Relaxed crystal structures

Sm4IrGa12 (Im-3m), relaxed in r2SCAN:
{"group": "Im-3m", "cell": {"a": 8.645}, "sites": [["Sm", "8c", 0.25, 0.25, 0.25], ["Ir", "2a", 0, 0, 0], ["Ga", "12d", 0.25, 0, 0.5], ["Ga", "12e", 0.2929, 0, 0]]}

Ca4IrSn12 (Im-3m), relaxed in r2SCAN:
{"group": "Im-3m", "cell": {"a": 9.613}, "sites": [["Ca", "8c", 0.25, 0.25, 0.25], ["Ir", "2a", 0, 0, 0], ["Sn", "12d", 0.25, 0, 0.5], ["Sn", "12e", 0.2832, 0, 0]]}

Ca4IrGa12 (Im-3m), relaxed in r2SCAN:
{"group": "Im-3m", "cell": {"a": 8.665}, "sites": [["Ca", "8c", 0.25, 0.25, 0.25], ["Ir", "2a", 0, 0, 0], ["Ga", "12d", 0.25, 0, 0.5], ["Ga", "12e", 0.2904, 0, 0]]}

Ba4IrPb12 (Im-3m), relaxed in r2SCAN:
{"group": "Im-3m", "cell": {"a": 10.273}, "sites": [["Ba", "8c", 0.25, 0.25, 0.25], ["Ir", "2a", 0, 0, 0], ["Pb", "12d", 0.25, 0, 0.5], ["Pb", "12e", 0.2779, 0, 0]]}

Ba4IrPb12 (Im-3m), relaxed in PBEsol:
{"group": "Im-3m", "cell": {"a": 10.134}, "sites": [["Ba", "8c", 0.25, 0.25, 0.25], ["Ir", "2a", 0, 0, 0], ["Pb", "12d", 0.25, 0, 0.5], ["Pb", "12e", 0.2786, 0, 0]]}

La12IrIn4 (Im-3m), no spin, relaxed in r2SCAN:
{"group": "Im-3m", "cell": {"a": 10.337}, "sites": [["In", "8c", 0.25, 0.25, 0.25], ["Ir", "2a", 0, 0, 0], ["La", "12d", 0.25, 0, 0.5], ["La", "12e", 0.2698, 0, 0]]}

Ca12IrPb4 (Im-3m), relaxed in r2SCAN:
{"group": "Im-3m", "cell": {"a": 10.296}, "sites": [["Pb", "8c", 0.25, 0.25, 0.25], ["Ir", "2a", 0, 0, 0], ["Ca", "12d", 0.25, 0, 0.5], ["Ca", "12e", 0.2573, 0, 0]]}

La4IrIn12 (Im-3m), relaxed in r2SCAN:
{"group": "Im-3m", "cell": {"a": 9.571}, "sites": [["La", "8c", 0.25, 0.25, 0.25], ["Ir", "2a", 0, 0, 0], ["In", "12d", 0.25, 0, 0.5], ["In", "12e", 0.2818, 0, 0]]}

La4IrIn6Ga6 (Im-3m), relaxed in r2SCAN:
{"group": "Im-3m", "cell": {"a": 9.245}, "sites": [["La", "8c", 0.25, 0.25, 0.25], ["Ir", "2a", 0, 0, 0], ["In", "12d", 0.25, 0, 0.5], ["Ga", "12e", 0.2765, 0, 0]]}

La4Mg6IrSn6 (Im-3m), relaxed in r2SCAN:
{"group": "Im-3m", "cell": {"a": 9.478}, "sites": [["La", "8c", 0.25, 0.25, 0.25], ["Ir", "2a", 0, 0, 0], ["Mg", "12d", 0.25, 0, 0.5], ["Sn", "12e", 0.2906, 0, 0]]}

La4IrCd6Sn6 (Im-3m), relaxed in r2SCAN:
{"group": "Im-3m", "cell": {"a": 9.494}, "sites": [["La", "8c", 0.25, 0.25, 0.25], ["Ir", "2a", 0, 0, 0], ["Cd", "12d", 0.25, 0, 0.5], ["Sn", "12e", 0.2888, 0, 0]]}

La4IrCd6Sn6 (Im-3m), relaxed in PBEsol:
{"group": "Im-3m", "cell": {"a": 9.377}, "sites": [["La", "8c", 0.25, 0.25, 0.25], ["Ir", "2a", 0, 0, 0], ["Cd", "12d", 0.25, 0, 0.5], ["Sn", "12e", 0.29, 0, 0]]}
